Relaxed structures from a DFT study of MoOCl2 adsorbed on Mo/N-terminated β-Mo2N(001)

They can include metastable forms and reference structures, such as a clean host or a free molecule. Learned potentials proposed many of the starting structures, and made any amorphous part.

A slab (Cl2Mo73N36O), relaxed in rev-vdW-DF2 with the first 72 atoms held:
112
Lattice="12.0037 0 0 -3.0009 9.0027 0 0 0 27.5" pbc="T T F"
Mo 1.511 1.5 6
Mo 7.512 1.5 6
Mo -1.49 4.501 6
Mo 4.511 4.501 6
Mo 1.51 7.502 6
Mo 7.512 7.502 6
N 0.01 0 6.094
N 6.012 0 6.094
N 3.011 3.001 6.094
N 9.013 3.001 6.094
N 0.01 6.002 6.094
N 6.012 6.002 6.094
Mo 4.511 1.5 6.189
Mo 10.513 1.5 6.189
Mo 1.511 4.501 6.189
Mo 7.512 4.501 6.189
Mo -1.49 7.502 6.189
Mo 4.511 7.502 6.189
Mo 3.011 0 7.997
Mo 9.013 0 7.997
Mo 0.01 3.001 7.997
Mo 6.012 3.001 7.997
Mo 3.011 6.002 7.997
Mo 9.013 6.002 7.997
N 1.511 1.5 8.091
N 7.512 1.5 8.091
N -1.49 4.501 8.091
N 4.511 4.501 8.091
N 1.51 7.502 8.091
N 7.512 7.502 8.091
Mo 0.01 0 8.185
Mo 6.012 0 8.185
Mo 3.011 3.001 8.185
Mo 9.013 3.001 8.185
Mo 0.01 6.002 8.185
Mo 6.012 6.002 8.185
Mo 4.511 1.5 9.993
Mo 10.513 1.5 9.993
Mo 1.511 4.501 9.993
Mo 7.512 4.501 9.993
Mo -1.49 7.502 9.993
Mo 4.511 7.502 9.993
N 3.011 0 10.088
N 9.013 0 10.088
N 0.01 3.001 10.088
N 6.012 3.001 10.088
N 3.011 6.002 10.088
N 9.013 6.002 10.088
Mo 1.511 1.5 10.182
Mo 7.512 1.5 10.182
Mo -1.49 4.501 10.182
Mo 4.511 4.501 10.182
Mo 1.51 7.502 10.182
Mo 7.512 7.502 10.182
Mo 0.01 0 11.99
Mo 6.012 0 11.99
Mo 3.011 3.001 11.99
Mo 9.013 3.001 11.99
Mo 0.01 6.002 11.99
Mo 6.012 6.002 11.99
N 4.511 1.5 12.084
N 10.513 1.5 12.084
N 1.511 4.501 12.084
N 7.512 4.501 12.084
N -1.49 7.502 12.084
N 4.511 7.502 12.084
Mo 3.011 0 12.178
Mo 9.013 0 12.178
Mo 0.01 3.001 12.178
Mo 6.012 3.001 12.178
Mo 3.011 6.002 12.178
Mo 9.013 6.002 12.178
N 3.019 2.996 14.034
N 0.007 6.007 14.021
N 3.027 8.99 14.045
N -0.002 0.016 14.054
Mo 1.522 1.529 14.147
N 9.014 3 14.057
Mo -1.466 4.512 14.144
Mo 4.512 4.476 14.107
N 6.015 6 14.055
Mo 1.487 7.501 14.089
Mo 7.525 1.489 14.165
Mo 4.57 7.546 14.238
Mo 7.499 7.513 14.165
Mo 4.522 1.475 14.253
Mo 10.488 1.48 14.259
Mo 1.493 4.496 14.258
Mo 7.502 4.488 14.265
Mo -1.485 7.529 14.253
Mo 6.032 0.022 16.04
Mo 6.026 3.001 15.978
Mo 8.992 5.995 15.967
Mo -2.978 8.965 16.044
Mo 0.026 8.986 15.968
Mo 6.011 8.995 15.98
Mo 0.039 3.023 16.103
Mo 2.987 3.019 16.108
Mo 8.979 3.003 16.051
Mo 2.931 5.901 16.136
Mo 0.019 5.98 16.139
Mo 6.048 6.021 16.054
N 4.588 4.494 16.217
N 1.539 7.538 16.221
N 1.527 1.438 16.252
N 10.45 4.513 16.253
N 7.531 1.488 16.356
N 7.514 7.52 16.359
Mo 1.612 4.703 17.929
O 0.285 5.932 18.135
Cl -0.163 2.767 18.518
Cl 3.246 3.013 18.596

A slab (Cl2Mo73N36O), relaxed in rev-vdW-DF2 with the first 72 atoms held:
112
Lattice="12.0037 0 0 -3.0009 9.0027 0 0 0 27.5" pbc="T T F"
Mo 1.511 1.5 6
Mo 7.512 1.5 6
Mo -1.49 4.501 6
Mo 4.511 4.501 6
Mo 1.51 7.502 6
Mo 7.512 7.502 6
N 0.01 0 6.094
N 6.012 0 6.094
N 3.011 3.001 6.094
N 9.013 3.001 6.094
N 0.01 6.002 6.094
N 6.012 6.002 6.094
Mo 4.511 1.5 6.189
Mo 10.513 1.5 6.189
Mo 1.511 4.501 6.189
Mo 7.512 4.501 6.189
Mo -1.49 7.502 6.189
Mo 4.511 7.502 6.189
Mo 3.011 0 7.997
Mo 9.013 0 7.997
Mo 0.01 3.001 7.997
Mo 6.012 3.001 7.997
Mo 3.011 6.002 7.997
Mo 9.013 6.002 7.997
N 1.511 1.5 8.091
N 7.512 1.5 8.091
N -1.49 4.501 8.091
N 4.511 4.501 8.091
N 1.51 7.502 8.091
N 7.512 7.502 8.091
Mo 0.01 0 8.185
Mo 6.012 0 8.185
Mo 3.011 3.001 8.185
Mo 9.013 3.001 8.185
Mo 0.01 6.002 8.185
Mo 6.012 6.002 8.185
Mo 4.511 1.5 9.993
Mo 10.513 1.5 9.993
Mo 1.511 4.501 9.993
Mo 7.512 4.501 9.993
Mo -1.49 7.502 9.993
Mo 4.511 7.502 9.993
N 3.011 0 10.088
N 9.013 0 10.088
N 0.01 3.001 10.088
N 6.012 3.001 10.088
N 3.011 6.002 10.088
N 9.013 6.002 10.088
Mo 1.511 1.5 10.182
Mo 7.512 1.5 10.182
Mo -1.49 4.501 10.182
Mo 4.511 4.501 10.182
Mo 1.51 7.502 10.182
Mo 7.512 7.502 10.182
Mo 0.01 0 11.99
Mo 6.012 0 11.99
Mo 3.011 3.001 11.99
Mo 9.013 3.001 11.99
Mo 0.01 6.002 11.99
Mo 6.012 6.002 11.99
N 4.511 1.5 12.084
N 10.513 1.5 12.084
N 1.511 4.501 12.084
N 7.512 4.501 12.084
N -1.49 7.502 12.084
N 4.511 7.502 12.084
Mo 3.011 0 12.178
Mo 9.013 0 12.178
Mo 0.01 3.001 12.178
Mo 6.012 3.001 12.178
Mo 3.011 6.002 12.178
Mo 9.013 6.002 12.178
N -0.005 0.016 14.048
Mo 1.529 1.509 14.139
N 3.016 2.995 14.052
N 9.012 3.002 14.052
Mo -1.486 4.523 14.133
Mo 4.494 4.496 14.138
N 0.003 6.007 14.052
N 6.015 6 14.055
Mo 1.512 7.474 14.137
N 3.025 8.992 14.053
Mo 7.518 1.494 14.163
Mo 10.462 1.461 14.243
Mo 1.539 4.53 14.233
Mo -1.497 7.525 14.25
Mo 7.497 7.51 14.158
Mo 4.512 1.477 14.252
Mo 7.513 4.499 14.265
Mo 4.538 7.519 14.252
Mo 6.026 0.021 16.046
Mo 9.009 0.002 15.981
Mo 6.018 2.999 15.968
Mo 8.984 2.99 16.045
Mo 2.949 5.927 16.042
Mo 8.995 6.005 15.969
Mo 0.016 8.995 15.963
Mo 9.004 8.977 16.037
Mo 0.024 3.025 16.05
Mo 2.985 3.056 16.127
Mo 0.072 5.986 16.125
Mo 6.033 6.019 16.052
N 1.53 1.44 16.247
N 4.57 4.51 16.248
N 10.444 4.534 16.238
N 1.543 7.541 16.253
N 7.5 7.521 16.349
N 7.518 1.495 16.353
O 0.044 3.047 18.078
Mo 1.313 4.308 18.081
Cl 3.246 3.06 18.647
Cl 0.073 6.246 18.647

A slab (Cl2Mo73N36O), relaxed in rev-vdW-DF2 with the first 72 atoms held:
112
Lattice="12.0037 0 0 -3.0009 9.0027 0 0 0 27.5" pbc="T T F"
Mo 1.511 1.5 6
Mo 7.512 1.5 6
Mo -1.49 4.501 6
Mo 4.511 4.501 6
Mo 1.51 7.502 6
Mo 7.512 7.502 6
N 0.01 0 6.094
N 6.012 0 6.094
N 3.011 3.001 6.094
N 9.013 3.001 6.094
N 0.01 6.002 6.094
N 6.012 6.002 6.094
Mo 4.511 1.5 6.189
Mo 10.513 1.5 6.189
Mo 1.511 4.501 6.189
Mo 7.512 4.501 6.189
Mo -1.49 7.502 6.189
Mo 4.511 7.502 6.189
Mo 3.011 0 7.997
Mo 9.013 0 7.997
Mo 0.01 3.001 7.997
Mo 6.012 3.001 7.997
Mo 3.011 6.002 7.997
Mo 9.013 6.002 7.997
N 1.511 1.5 8.091
N 7.512 1.5 8.091
N -1.49 4.501 8.091
N 4.511 4.501 8.091
N 1.51 7.502 8.091
N 7.512 7.502 8.091
Mo 0.01 0 8.185
Mo 6.012 0 8.185
Mo 3.011 3.001 8.185
Mo 9.013 3.001 8.185
Mo 0.01 6.002 8.185
Mo 6.012 6.002 8.185
Mo 4.511 1.5 9.993
Mo 10.513 1.5 9.993
Mo 1.511 4.501 9.993
Mo 7.512 4.501 9.993
Mo -1.49 7.502 9.993
Mo 4.511 7.502 9.993
N 3.011 0 10.088
N 9.013 0 10.088
N 0.01 3.001 10.088
N 6.012 3.001 10.088
N 3.011 6.002 10.088
N 9.013 6.002 10.088
Mo 1.511 1.5 10.182
Mo 7.512 1.5 10.182
Mo -1.49 4.501 10.182
Mo 4.511 4.501 10.182
Mo 1.51 7.502 10.182
Mo 7.512 7.502 10.182
Mo 0.01 0 11.99
Mo 6.012 0 11.99
Mo 3.011 3.001 11.99
Mo 9.013 3.001 11.99
Mo 0.01 6.002 11.99
Mo 6.012 6.002 11.99
N 4.511 1.5 12.084
N 10.513 1.5 12.084
N 1.511 4.501 12.084
N 7.512 4.501 12.084
N -1.49 7.502 12.084
N 4.511 7.502 12.084
Mo 3.011 0 12.178
Mo 9.013 0 12.178
Mo 0.01 3.001 12.178
Mo 6.012 3.001 12.178
Mo 3.011 6.002 12.178
Mo 9.013 6.002 12.178
N -0.005 6.03 14.05
N 6.031 5.974 14.031
N 3.024 9 14.05
N 0.016 0.011 14.05
N 2.994 3.022 14.055
N 9.02 2.995 14.056
Mo 4.505 4.503 14.127
Mo 7.514 7.484 14.132
Mo 1.522 1.53 14.168
Mo 4.508 1.51 14.236
Mo 7.535 1.463 14.153
Mo -1.493 4.505 14.153
Mo 1.52 7.517 14.15
Mo 4.508 7.495 14.241
Mo 10.528 1.518 14.255
Mo 1.517 4.536 14.259
Mo 7.556 4.554 14.253
Mo -1.549 7.465 14.255
Mo 11.993 0.026 16.037
Mo 0.003 3.005 15.979
Mo 9.038 3.008 16.047
Mo -0.008 5.969 16.038
Mo 3 5.996 15.968
Mo 9.02 5.982 15.973
Mo 5.963 8.938 16.024
Mo 5.891 0.129 16.108
Mo 3.103 2.88 16.131
Mo 6.01 3.006 16.053
Mo 5.956 6.135 16.078
Mo -0.006 8.992 16.055
N 4.5 4.549 16.229
N 1.449 1.529 16.298
N 7.565 1.488 16.277
N 1.513 7.457 16.262
N 7.587 7.493 16.263
N -1.494 4.5 16.36
Mo 4.541 1.569 17.877
O 5.82 2.841 18.065
Cl 5.205 7.494 18.063
Cl -0.047 8.939 18.592

A slab (Cl2Mo73N36O), relaxed in rev-vdW-DF2 with the first 72 atoms held:
112
Lattice="12.0037 0 0 -3.0009 9.0027 0 0 0 27.5" pbc="T T F"
Mo 1.511 1.5 6
Mo 7.512 1.5 6
Mo -1.49 4.501 6
Mo 4.511 4.501 6
Mo 1.51 7.502 6
Mo 7.512 7.502 6
N 0.01 0 6.094
N 6.012 0 6.094
N 3.011 3.001 6.094
N 9.013 3.001 6.094
N 0.01 6.002 6.094
N 6.012 6.002 6.094
Mo 4.511 1.5 6.189
Mo 10.513 1.5 6.189
Mo 1.511 4.501 6.189
Mo 7.512 4.501 6.189
Mo -1.49 7.502 6.189
Mo 4.511 7.502 6.189
Mo 3.011 0 7.997
Mo 9.013 0 7.997
Mo 0.01 3.001 7.997
Mo 6.012 3.001 7.997
Mo 3.011 6.002 7.997
Mo 9.013 6.002 7.997
N 1.511 1.5 8.091
N 7.512 1.5 8.091
N -1.49 4.501 8.091
N 4.511 4.501 8.091
N 1.51 7.502 8.091
N 7.512 7.502 8.091
Mo 0.01 0 8.185
Mo 6.012 0 8.185
Mo 3.011 3.001 8.185
Mo 9.013 3.001 8.185
Mo 0.01 6.002 8.185
Mo 6.012 6.002 8.185
Mo 4.511 1.5 9.993
Mo 10.513 1.5 9.993
Mo 1.511 4.501 9.993
Mo 7.512 4.501 9.993
Mo -1.49 7.502 9.993
Mo 4.511 7.502 9.993
N 3.011 0 10.088
N 9.013 0 10.088
N 0.01 3.001 10.088
N 6.012 3.001 10.088
N 3.011 6.002 10.088
N 9.013 6.002 10.088
Mo 1.511 1.5 10.182
Mo 7.512 1.5 10.182
Mo -1.49 4.501 10.182
Mo 4.511 4.501 10.182
Mo 1.51 7.502 10.182
Mo 7.512 7.502 10.182
Mo 0.01 0 11.99
Mo 6.012 0 11.99
Mo 3.011 3.001 11.99
Mo 9.013 3.001 11.99
Mo 0.01 6.002 11.99
Mo 6.012 6.002 11.99
N 4.511 1.5 12.084
N 10.513 1.5 12.084
N 1.511 4.501 12.084
N 7.512 4.501 12.084
N -1.49 7.502 12.084
N 4.511 7.502 12.084
Mo 3.011 0 12.178
Mo 9.013 0 12.178
Mo 0.01 3.001 12.178
Mo 6.012 3.001 12.178
Mo 3.011 6.002 12.178
Mo 9.013 6.002 12.178
N 3.023 2.996 14.044
N 0.012 6.005 14.029
N 3.029 8.989 14.042
N 0.006 0.007 14.064
N 9.012 2.999 14.065
Mo 4.53 4.472 14.061
N 6.018 5.999 14.05
Mo 1.489 7.518 14.062
Mo 1.518 1.534 14.164
Mo 7.527 1.483 14.165
Mo -1.468 4.513 14.168
Mo 1.468 4.469 14.245
Mo 7.502 7.507 14.171
Mo 4.584 7.559 14.234
Mo 4.515 1.482 14.261
Mo 10.496 1.481 14.263
Mo 7.503 4.487 14.268
Mo -1.469 7.503 14.264
Mo 6.04 0.027 16.036
Mo 0.03 3.022 16.017
Mo 6.016 3.003 15.968
Mo 6.055 6.027 16.049
Mo 9.002 5.995 15.969
Mo 0.021 8.997 15.958
Mo 6.021 8.996 15.986
Mo 2.92 3.009 16.125
Mo 8.995 2.997 16.057
Mo 2.948 5.929 16.108
Mo -2.978 8.969 16.052
N 4.58 4.487 16.168
Mo 0.029 5.921 16.151
N 1.506 7.558 16.176
N 1.472 1.467 16.297
N 10.468 4.488 16.306
N 7.538 1.489 16.352
N 7.526 7.512 16.363
Mo 1.981 4.959 18.073
O 0.337 5.755 18.122
Cl 3.218 2.879 18.559
Cl 3.208 5.909 19.795
